Relaxed point defects in Dy3La3Cu2Si2S14 (P3)

Each is one defect in a periodic cell, named by the atoms that it adds and removes. Nearby atoms may have rearranged, and its site needn't be the most stable one. Unless it was free, the lattice is the bulk crystal's, which may come from another functional.

Si in place of one S atom (Cu4Dy6La6S27Si5, charge -1, atomic moments summing to 0.5 μB), loosely relaxed in r2SCAN+rVV10:
48
Lattice="10.0731 0 0 5.0365 8.7235 0 0 0 11.4809" pbc="T T T"
S 4.682 0.964 0.175
S 6.915 3.583 0.221
S 3.527 4.199 0.199
Si 9.909 5.745 0.233
Si 5.041 2.909 0.967
S 7.987 0.74 1.539
S 1.695 1.44 1.548
Dy 9.57 3.087 1.487
S 5.437 6.558 1.546
Dy 12.7 6.721 1.497
Dy 7.996 7.646 1.469
Cu 10.074 0.01 1.611
S 10.367 7.759 2.935
S 11.629 4.618 2.969
S 8.248 5.081 2.991
S 5.037 2.91 3.06
Si 10.073 5.824 3.79
La 7.083 1.096 4.322
La 2.453 2.055 4.323
La 5.603 5.593 4.332
S 9.698 2.218 4.468
S 13.377 7.277 4.457
S 7.16 7.949 4.464
Cu 5.042 8.718 4.512
S 4.699 0.97 5.907
S 3.534 4.183 5.917
S 10.069 5.833 5.881
S 6.907 3.586 5.957
Si 5.042 2.911 6.72
Dy 9.555 3.083 7.204
Dy 12.69 6.724 7.173
Dy 7.981 7.638 7.203
S 8.003 0.761 7.271
S 1.711 1.423 7.28
S 5.421 6.551 7.279
Cu 0.007 0.008 7.366
S 11.612 4.592 8.543
S 10.393 7.764 8.543
S 8.253 5.117 8.59
S 5.027 2.912 8.807
Si 10.097 5.832 9.488
La 7.06 1.064 10.064
La 2.404 2.091 10.068
La 5.629 5.604 10.073
S 9.654 2.195 10.162
S 13.349 7.238 10.203
S 7.137 7.983 10.161
Cu 15.076 8.7 10.196

Si in place of one La atom (Cu4Dy6La5S28Si5, charge +1), relaxed in r2SCAN+rVV10:
48
Lattice="10.0731 0 0 5.0365 8.7235 0 0 0 11.4809" pbc="T T T"
S 4.726 0.899 0.117
S 10.096 5.775 0.105
S 6.921 3.526 0.244
S 3.514 4.102 0.186
Si 5.045 2.826 0.995
Dy 8.028 7.466 1.338
Dy 12.837 6.648 1.4
S 8.074 0.693 1.542
Dy 9.615 3.048 1.45
S 5.491 6.496 1.475
S 1.791 1.303 1.578
Cu 5.11 8.657 1.592
S 11.694 4.58 2.884
S 8.324 5.041 2.881
S 10.409 7.718 2.906
S 5.019 2.872 3.06
Si 10.112 5.766 3.715
La 7.072 1.172 4.217
La 2.474 2.047 4.233
S 9.704 2.239 4.414
Cu 10.096 0.058 4.533
S 13.618 7.092 4.535
S 6.837 7.374 4.653
Si 5.272 5.909 5.368
S 6.696 3.975 5.753
S 10.108 5.825 5.848
S 4.697 0.99 5.864
S 3.569 4.327 5.858
Si 5.024 2.955 6.664
Dy 9.619 3.183 7.112
S 7.913 0.929 7.177
S 1.719 1.444 7.209
Dy 12.515 6.805 7.242
Dy 7.966 7.618 7.249
Cu 9.982 0.157 7.331
S 5.265 6.655 7.415
S 11.602 4.611 8.621
S 8.237 5.074 8.624
S 10.324 7.759 8.648
S 5.049 2.924 8.742
Si 10.054 5.798 9.495
La 7.116 1.12 10.047
La 2.481 2.009 10.028
S 13.352 7.262 10.134
S 7.158 7.906 10.079
S 9.744 2.191 10.19
La 5.58 5.53 10.171
Cu 5.041 8.681 10.196

Si in place of one Dy atom (Cu4Dy5La6S28Si5, charge +1), loosely relaxed in r2SCAN+rVV10:
48
Lattice="10.0731 0 0 5.0365 8.7235 0 0 0 11.4809" pbc="T T T"
S 10.147 6.031 0.11
S 4.574 0.991 0.222
S 6.787 3.642 0.152
S 3.404 4.214 0.191
Si 4.972 2.961 0.939
Dy 8.056 7.472 1.302
Dy 12.705 6.59 1.395
S 5.462 6.533 1.517
S 1.437 1.672 1.58
Cu 5.023 8.667 1.593
S 8.303 1.329 1.657
Si 9.806 2.812 2.461
S 8.434 4.765 2.812
S 10.386 7.688 2.848
S 11.576 4.479 2.945
S 5.033 2.897 3.042
Si 10.096 5.78 3.778
La 7.073 1.082 4.321
La 5.597 5.509 4.297
S 13.367 7.226 4.339
S 7.232 7.826 4.333
La 2.579 1.945 4.353
Cu 5.103 8.587 4.43
S 9.785 2.116 4.549
S 4.736 0.928 5.925
S 3.513 4.155 5.899
S 10.045 5.804 5.863
S 6.924 3.578 5.983
Si 5.036 2.901 6.712
Dy 12.669 6.741 7.102
S 7.986 0.733 7.19
S 1.718 1.411 7.225
S 5.395 6.556 7.225
Dy 7.961 7.628 7.186
Cu 10.073 0.013 7.293
Dy 9.545 3.097 7.335
S 10.369 7.805 8.549
S 11.622 4.686 8.641
S 8.26 5.175 8.698
S 4.949 2.911 8.79
Si 10.094 5.919 9.503
La 7.023 1.179 10.03
La 2.319 2.114 10.034
S 9.609 2.232 9.956
La 5.499 5.609 10.028
Cu 10.026 0.043 10.173
S 7.102 7.982 10.182
S 13.319 7.373 10.303

Si in place of one Dy atom (Cu4Dy5La6S28Si5, charge +2, atomic moments summing to 0.8 μB), loosely relaxed in r2SCAN+rVV10:
48
Lattice="10.0731 0 0 5.0365 8.7235 0 0 0 11.4809" pbc="T T T"
S 10.145 5.947 0.105
S 4.573 0.965 0.221
S 6.786 3.617 0.169
S 3.398 4.173 0.232
Si 4.974 2.924 0.957
Dy 8.116 7.429 1.267
Dy 12.635 6.535 1.383
S 5.459 6.561 1.504
S 8.381 1.437 1.629
S 1.368 1.7 1.566
Cu 15.082 8.692 1.588
Si 9.831 2.941 2.515
S 8.43 4.8 2.833
S 10.394 7.706 2.836
S 11.563 4.482 2.988
S 5.039 2.878 3.056
Si 10.092 5.826 3.804
La 7.082 1.084 4.339
La 5.594 5.513 4.316
S 13.37 7.232 4.281
S 7.234 7.825 4.309
La 2.59 1.921 4.385
Cu 5.104 8.593 4.422
S 9.793 2.13 4.557
S 4.749 0.924 5.94
S 3.509 4.154 5.895
S 10.044 5.833 5.879
S 6.924 3.582 5.986
Si 5.036 2.905 6.714
Dy 12.665 6.739 7.087
S 7.988 0.725 7.175
S 1.72 1.398 7.217
S 5.387 6.553 7.229
Dy 7.961 7.616 7.184
Cu 10.069 0.007 7.277
Dy 9.549 3.096 7.326
S 11.635 4.681 8.634
S 10.367 7.794 8.564
S 8.254 5.163 8.697
S 4.941 2.92 8.794
Si 10.094 5.897 9.49
S 9.608 2.218 9.937
La 7.015 1.182 9.987
La 2.323 2.104 10.001
La 5.497 5.601 10.019
Cu 10.026 0.036 10.162
S 7.099 7.971 10.195
S 13.311 7.377 10.34

Si in place of one Cu atom (Cu3Dy6La6S28Si5, charge +3), relaxed in r2SCAN+rVV10:
48
Lattice="10.0731 0 0 5.0365 8.7235 0 0 0 11.4809" pbc="T T T"
S 10.073 5.823 0.073
S 4.71 0.955 0.194
S 6.899 3.604 0.231
S 3.509 4.165 0.208
Si 5.035 2.905 0.999
Dy 9.533 3.281 1.333
Dy 12.541 6.626 1.334
Dy 8.149 7.551 1.332
S 8.214 0.726 1.614
S 1.56 1.264 1.621
S 5.355 6.746 1.608
Si 0.01 -0.001 2.325
S 11.58 4.577 2.859
S 8.245 5.135 2.885
S 10.403 7.745 2.854
S 5.031 2.906 3.079
Si 10.079 5.823 3.757
La 7.041 1.114 4.371
La 2.48 2.078 4.371
S 9.687 2.235 4.436
La 5.596 5.546 4.372
S 13.36 7.26 4.418
S 7.172 7.942 4.4
Cu 5.039 8.715 4.651
S 10.073 5.817 5.848
S 4.687 0.948 5.929
S 3.512 4.189 5.947
S 6.91 3.588 5.977
Si 5.033 2.904 6.718
S 7.999 0.755 7.232
S 1.693 1.413 7.244
Dy 9.554 3.097 7.19
S 5.42 6.56 7.234
Dy 12.661 6.721 7.176
Dy 7.986 7.62 7.182
Cu 10.069 0.005 7.355
S 11.615 4.604 8.619
S 8.249 5.092 8.636
S 10.354 7.764 8.607
S 5.024 2.903 8.803
Si 10.075 5.823 9.426
La 7.083 1.127 9.972
La 2.467 2.028 9.97
La 5.556 5.578 9.971
S 9.712 2.215 10.188
S 13.347 7.286 10.199
S 7.14 7.925 10.185
Cu 15.098 8.708 10.19

Si in place of one Cu atom (Cu3Dy6La6S28Si5, charge +2, atomic moments summing to 0.7 μB), loosely relaxed in r2SCAN+rVV10:
48
Lattice="10.0731 0 0 5.0365 8.7235 0 0 0 11.4809" pbc="T T T"
S 10.071 5.823 0.08
S 4.711 0.958 0.199
S 6.895 3.603 0.232
S 3.511 4.163 0.21
Si 5.035 2.906 1.011
Dy 9.531 3.26 1.34
Dy 12.556 6.631 1.341
Dy 8.132 7.562 1.342
S 8.169 0.726 1.547
S 5.365 6.712 1.542
S 1.582 1.294 1.555
Si 0.004 0 2.278
S 11.577 4.576 2.86
S 8.244 5.138 2.885
S 10.402 7.744 2.856
S 5.032 2.906 3.089
Si 10.078 5.823 3.764
La 7.08 1.112 4.371
La 2.458 2.045 4.368
La 5.577 5.58 4.372
S 9.692 2.266 4.491
S 13.329 7.249 4.478
S 7.196 7.921 4.468
Cu 5.035 8.717 4.572
S 4.702 0.95 5.925
S 3.504 4.174 5.942
S 10.076 5.821 5.856
S 6.904 3.6 5.97
Si 5.034 2.905 6.714
Dy 9.563 3.088 7.187
Dy 12.67 6.732 7.176
Dy 7.977 7.617 7.18
Cu 10.07 0.003 7.336
S 7.998 0.766 7.26
S 1.707 1.408 7.27
S 5.413 6.549 7.257
S 11.615 4.608 8.624
S 8.252 5.089 8.64
S 10.351 7.763 8.614
S 5.027 2.904 8.803
Si 10.074 5.823 9.433
La 7.087 1.12 9.991
La 2.462 2.027 9.986
La 5.563 5.589 9.987
S 9.707 2.224 10.182
S 13.347 7.281 10.19
S 7.15 7.925 10.182
Cu 5.03 8.711 10.17
